Relaxed structures: Fm-3m ScSe(100) on P42/mnm FeGa3(001)

5 cells of ScSe(100) on 2 of FeGa3(001), with [031] along [110]; the film is strained by +1.1% and +1.1% in the plane and −0.1% along its normal. The learned potential PET-MAD placed the film on the substrate, for up to three pairs of terminations. DFT then relaxed up to 6 Å on each side of the interface, with the rest of the substrate held and the rest of the film rigid, and the same atoms of each slab alone.

The interface (28 Fe, 84 Ga, 25 Sc and 25 Se atoms), relaxed in r2SCAN+rVV10:
162
Lattice="6.1677 6.1677 0 -6.1677 6.1677 0 0 0 50.4" pbc="T T F"
Ga -0.971 1.046 7.454
Ga -0.97 7.213 7.454
Ga -1.871 3.467 7.557
Ga -1.871 9.634 7.557
Ga 0.485 3.198 8.636
Ga -3.172 6.121 8.59
Ga 2.995 6.121 8.59
Ga 0.485 9.366 8.636
Fe -0.974 5.211 8.775
Fe 5.194 5.211 8.775
Fe 0.89 0.898 8.915
Fe 0.89 7.066 8.915
Ga -0.98 0.991 10.362
Ga -5.195 5.196 10.351
Ga 0.973 5.196 10.351
Ga -0.98 7.158 10.362
Ga -2.111 4.047 10.48
Ga -4.01 8.254 10.482
Ga 2.158 8.254 10.482
Ga -2.111 10.215 10.48
Fe -2.122 2.122 12.049
Ga 0.004 3.089 12.024
Ga -3.077 6.158 12.031
Ga 3.091 6.158 12.031
Fe -2.122 8.29 12.049
Ga 0.004 9.257 12.024
Fe -4.04 4.041 12.057
Fe 2.128 4.041 12.057
Ga 2.126 2.126 13.583
Ga -2.126 4.042 13.583
Ga 4.042 4.042 13.583
Ga 2.126 8.294 13.583
Ga -0.958 0.958 13.753
Ga -5.21 5.21 13.753
Ga 0.958 5.21 13.753
Ga -0.958 7.125 13.753
Fe 0.966 0.966 15.283
Ga 0 3.084 15.283
Fe -0.966 5.202 15.283
Fe 5.202 5.202 15.283
Ga -3.084 6.168 15.283
Ga 3.084 6.168 15.283
Fe 0.966 7.134 15.283
Ga 0 9.252 15.283
Ga -0.958 0.958 16.814
Ga -5.21 5.21 16.814
Ga 0.958 5.21 16.814
Ga -0.958 7.125 16.814
Ga 2.126 2.126 16.983
Ga -2.126 4.042 16.983
Ga 4.042 4.042 16.983
Ga 2.126 8.294 16.983
Fe -2.118 2.118 18.514
Ga 0 3.084 18.514
Fe 2.118 4.05 18.514
Fe -4.05 4.05 18.514
Ga -3.084 6.168 18.514
Ga 3.084 6.168 18.514
Fe -2.118 8.285 18.514
Ga 0 9.252 18.514
Ga 2.126 2.126 20.044
Ga -2.126 4.042 20.044
Ga 4.042 4.042 20.044
Ga 2.126 8.294 20.044
Ga -0.958 0.958 20.214
Ga -5.21 5.21 20.214
Ga 0.958 5.21 20.214
Ga -0.958 7.125 20.214
Fe 0.966 0.966 21.744
Ga 0 3.084 21.744
Fe -0.966 5.202 21.744
Fe 5.202 5.202 21.744
Ga -3.084 6.168 21.744
Ga 3.084 6.168 21.744
Fe 0.966 7.134 21.744
Ga 0 9.252 21.744
Ga -0.958 0.958 23.274
Ga -5.21 5.21 23.274
Ga 0.958 5.21 23.274
Ga -0.958 7.125 23.274
Ga 2.126 2.126 23.444
Ga -2.126 4.042 23.444
Ga 4.042 4.042 23.444
Ga 2.126 8.294 23.444
Fe -2.117 8.279 24.947
Fe -2.126 2.129 24.98
Ga -0.021 3.115 25.001
Fe -4.031 4.058 24.984
Fe 2.102 4.051 24.977
Ga 3.106 6.15 25.028
Ga -3.053 6.16 24.996
Ga 0.003 9.274 25.003
Ga 2.079 2.111 26.434
Ga 2.146 8.23 26.469
Ga -2.107 10.125 26.505
Ga -2.147 4.049 26.607
Ga -0.949 1.073 26.699
Ga 0.909 5.139 26.738
Ga -5.104 5.294 26.687
Ga -0.972 7.117 26.651
Fe -0.854 11.36 28.045
Fe 0.984 7.076 28.195
Ga 0.31 9.333 28.178
Fe 0.933 1.097 28.313
Fe -1.03 5.271 28.343
Ga 3.028 5.787 28.252
Ga -3.221 6.129 28.391
Ga -0.105 3.181 28.536
Ga 2.612 2.737 28.998
Ga -1.144 7.419 29.429
Ga 5.062 6.971 29.554
Ga 2.517 8.25 29.568
Sc -1.457 10.281 30.179
Sc 0.982 5.521 30.271
Sc -2.201 4.361 30.404
Sc -4.829 7.481 31.091
Se -2.392 6.57 31.963
Se 1.463 7.77 32.015
Se -0.627 2.994 32.109
Se 2.767 4.364 32.063
Sc 3.977 6.867 32.128
Se 0.169 11.494 32.079
Sc -2.18 6.676 34.587
Sc 1.509 7.929 34.612
Se 1.547 1.759 34.745
Sc -0.905 3.039 34.731
Se -3.401 4.215 34.748
Sc 2.776 4.255 34.686
Se -0.956 9.152 34.74
Sc 0.288 11.616 34.685
Se 0.299 5.484 34.76
Se 4.01 6.737 34.791
Sc 1.537 1.762 37.465
Se -0.93 2.996 37.465
Sc -3.397 4.229 37.465
Se 2.771 4.229 37.465
Sc 0.303 5.463 37.465
Se -2.164 6.696 37.465
Sc 4.004 6.696 37.465
Se 1.537 7.93 37.465
Sc -0.93 9.163 37.465
Se 0.303 11.63 37.465
Se 1.527 1.758 40.11
Se -3.407 4.225 40.11
Se 0.294 5.459 40.11
Se 3.994 6.692 40.11
Se -0.94 9.159 40.11
Sc -0.94 2.993 40.238
Sc 2.761 4.226 40.238
Sc -2.173 6.694 40.238
Sc 1.527 7.927 40.238
Sc 0.294 11.628 40.238
Sc 1.528 1.757 42.672
Sc -3.406 4.224 42.672
Sc 0.294 5.458 42.672
Sc 3.995 6.691 42.672
Sc -0.939 9.158 42.672
Se -0.94 2.991 43.011
Se 2.76 4.225 43.011
Se -2.174 6.692 43.011
Se 1.527 7.925 43.011
Se 0.293 11.626 43.011

The strained slab of Fm-3m ScSe(100) alone (25 Sc and 25 Se atoms), relaxed in r2SCAN+rVV10:
50
Lattice="6.1677 6.1677 0 -6.1677 6.1677 0 0 0 25.6" pbc="T T F"
Se -0.932 3.02 7.15
Se 2.769 4.254 7.15
Se -2.165 6.721 7.15
Se 1.535 7.954 7.15
Se 0.302 11.655 7.15
Sc 1.536 1.786 7.58
Sc -3.399 4.254 7.58
Sc 0.302 5.487 7.58
Sc 4.002 6.721 7.58
Sc -0.932 9.188 7.58
Sc -0.933 3.022 9.928
Sc 2.768 4.255 9.928
Sc -2.167 6.722 9.928
Sc 1.534 7.956 9.928
Sc 0.301 11.656 9.928
Se 1.534 1.788 10.153
Se -3.4 4.255 10.153
Se 0.301 5.489 10.153
Se 4.001 6.722 10.153
Se -0.933 9.189 10.153
Sc 1.536 1.791 12.806
Se -0.931 3.025 12.806
Sc -3.398 4.258 12.806
Se 2.77 4.258 12.806
Sc 0.303 5.492 12.806
Se -2.164 6.725 12.806
Sc 4.003 6.725 12.806
Se 1.536 7.959 12.806
Sc -0.931 9.192 12.806
Se 0.303 11.659 12.806
Se 1.526 1.787 15.451
Se -3.408 4.254 15.451
Se 0.293 5.488 15.451
Se 3.993 6.721 15.451
Se -0.941 9.188 15.451
Sc -0.941 3.022 15.579
Sc 2.76 4.256 15.579
Sc -2.174 6.723 15.579
Sc 1.526 7.956 15.579
Sc 0.293 11.657 15.579
Sc 1.527 1.786 18.014
Sc -3.407 4.254 18.014
Sc 0.294 5.487 18.014
Sc 3.994 6.721 18.014
Sc -0.94 9.188 18.014
Se -0.941 3.02 18.352
Se 2.76 4.254 18.352
Se -2.175 6.721 18.352
Se 1.526 7.955 18.352
Se 0.292 11.655 18.352

The interface (28 Fe, 84 Ga, 25 Sc and 25 Se atoms), relaxed in r2SCAN+rVV10:
162
Lattice="6.1677 6.1677 0 -6.1677 6.1677 0 0 0 50.4" pbc="T T F"
Ga -2.204 3.948 7.493
Ga -3.96 8.364 7.489
Ga 2.207 8.364 7.489
Ga -2.204 10.116 7.493
Ga 0.009 3.088 8.662
Ga -3.096 6.151 8.671
Ga 3.071 6.151 8.671
Ga 0.009 9.256 8.662
Fe 0.884 0.885 8.875
Fe -0.888 5.283 8.871
Fe 5.279 5.283 8.871
Fe 0.884 7.053 8.875
Ga -1.022 7.187 10.344
Ga 5.145 7.187 10.344
Ga 1.008 5.152 10.36
Ga 1.008 11.319 10.36
Ga -2.103 4.058 10.531
Ga -4.055 8.275 10.525
Ga 2.113 8.275 10.525
Ga -2.103 10.226 10.531
Fe -2.125 2.126 12.083
Ga 0.001 3.076 12.078
Fe -4.043 4.043 12.085
Fe 2.124 4.043 12.085
Ga -3.081 6.166 12.077
Ga 3.086 6.166 12.077
Fe -2.125 8.293 12.083
Ga 0.001 9.243 12.078
Ga 2.126 2.126 13.619
Ga -2.126 4.042 13.619
Ga 4.042 4.042 13.619
Ga 2.126 8.294 13.619
Ga -0.958 0.958 13.788
Ga -5.21 5.21 13.788
Ga 0.958 5.21 13.788
Ga -0.958 7.125 13.788
Fe 0.966 0.966 15.319
Ga 0 3.084 15.319
Fe -0.966 5.202 15.319
Fe 5.202 5.202 15.319
Ga -3.084 6.168 15.319
Ga 3.084 6.168 15.319
Fe 0.966 7.134 15.319
Ga 0 9.252 15.319
Ga -0.958 0.958 16.849
Ga -5.21 5.21 16.849
Ga 0.958 5.21 16.849
Ga -0.958 7.125 16.849
Ga 2.126 2.126 17.019
Ga -2.126 4.042 17.019
Ga 4.042 4.042 17.019
Ga 2.126 8.294 17.019
Fe -2.118 2.118 18.549
Ga 0 3.084 18.549
Fe 2.118 4.05 18.549
Fe -4.05 4.05 18.549
Ga -3.084 6.168 18.549
Ga 3.084 6.168 18.549
Fe -2.118 8.285 18.549
Ga 0 9.252 18.549
Ga 2.126 2.126 20.08
Ga -2.126 4.042 20.08
Ga 4.042 4.042 20.08
Ga 2.126 8.294 20.08
Ga -0.958 0.958 20.249
Ga -5.21 5.21 20.249
Ga 0.958 5.21 20.249
Ga -0.958 7.125 20.249
Fe 0.966 0.966 21.78
Ga 0 3.084 21.78
Fe -0.966 5.202 21.78
Fe 5.202 5.202 21.78
Ga -3.084 6.168 21.78
Ga 3.084 6.168 21.78
Fe 0.966 7.134 21.78
Ga 0 9.252 21.78
Ga -0.958 0.958 23.31
Ga -5.21 5.21 23.31
Ga 0.958 5.21 23.31
Ga -0.958 7.125 23.31
Ga 2.126 2.126 23.48
Ga -2.126 4.042 23.48
Ga 4.042 4.042 23.48
Ga 2.126 8.294 23.48
Ga 0 3.084 25.033
Fe 2.127 4.048 25.004
Ga -3.084 6.168 25.027
Ga 3.084 6.168 25.039
Fe -2.115 8.292 25.001
Fe 4.041 8.288 25.004
Ga 0 9.252 25.028
Fe 2.115 10.211 25.001
Ga -2.169 4.019 26.567
Ga -3.999 8.317 26.567
Ga 2.087 8.274 26.637
Ga -2.087 10.229 26.638
Ga -1.023 1.099 26.748
Ga 1.024 5.07 26.748
Ga -5.087 5.125 26.753
Ga -1.08 7.211 26.753
Fe 5.48 5.512 28.197
Fe 0.689 6.825 28.197
Fe -0.907 5.275 28.369
Fe -5.26 7.062 28.37
Ga 3.084 6.169 28.533
Ga 0.001 3.085 28.621
Ga -3.084 6.168 28.577
Ga 0 9.252 28.551
Ga 2.466 2.579 29.185
Ga -2.465 3.59 29.185
Ga 1.948 8.182 29.691
Ga -1.947 10.324 29.691
Sc -0.982 5.526 30.844
Sc -5.184 6.815 30.846
Sc 0 9.255 31.702
Se 0.001 3.087 31.91
Sc 2.569 4.109 31.893
Sc 3.6 8.232 31.894
Se -3.781 4.55 31.994
Se -2.386 7.79 31.994
Se 4.922 5.692 32.057
Se 1.246 6.65 32.057
Sc 0 3.087 34.611
Sc -3.717 4.361 34.622
Sc -2.449 7.982 34.622
Se 0.001 9.255 34.606
Se 2.488 4.285 34.657
Se -1.219 5.532 34.693
Sc 4.911 5.571 34.656
Se -4.947 6.811 34.693
Sc 1.258 6.771 34.656
Se 3.682 8.057 34.657
Se 0.001 3.088 37.397
Se -3.7 4.322 37.397
Sc 2.468 4.322 37.397
Sc -1.233 5.555 37.397
Se 4.935 5.555 37.397
Sc -4.933 6.789 37.397
Se 1.234 6.789 37.397
Se -2.466 8.023 37.397
Sc 3.701 8.023 37.397
Sc 0.001 9.256 37.397
Se 2.464 4.312 40.041
Se -1.237 5.546 40.041
Se -4.937 6.779 40.041
Se 3.697 8.013 40.041
Se -0.003 9.246 40.041
Sc -0.002 3.079 40.169
Sc -3.702 4.312 40.169
Sc 4.932 5.546 40.169
Sc 1.232 6.779 40.169
Sc -2.469 8.013 40.169
Sc 2.463 4.313 42.604
Sc -1.238 5.547 42.604
Sc -4.938 6.78 42.604
Sc 3.697 8.014 42.604
Sc -0.004 9.247 42.604
Se -0.004 3.078 42.942
Se -3.704 4.312 42.942
Se 4.931 5.545 42.942
Se 1.23 6.779 42.942
Se -2.471 8.012 42.942
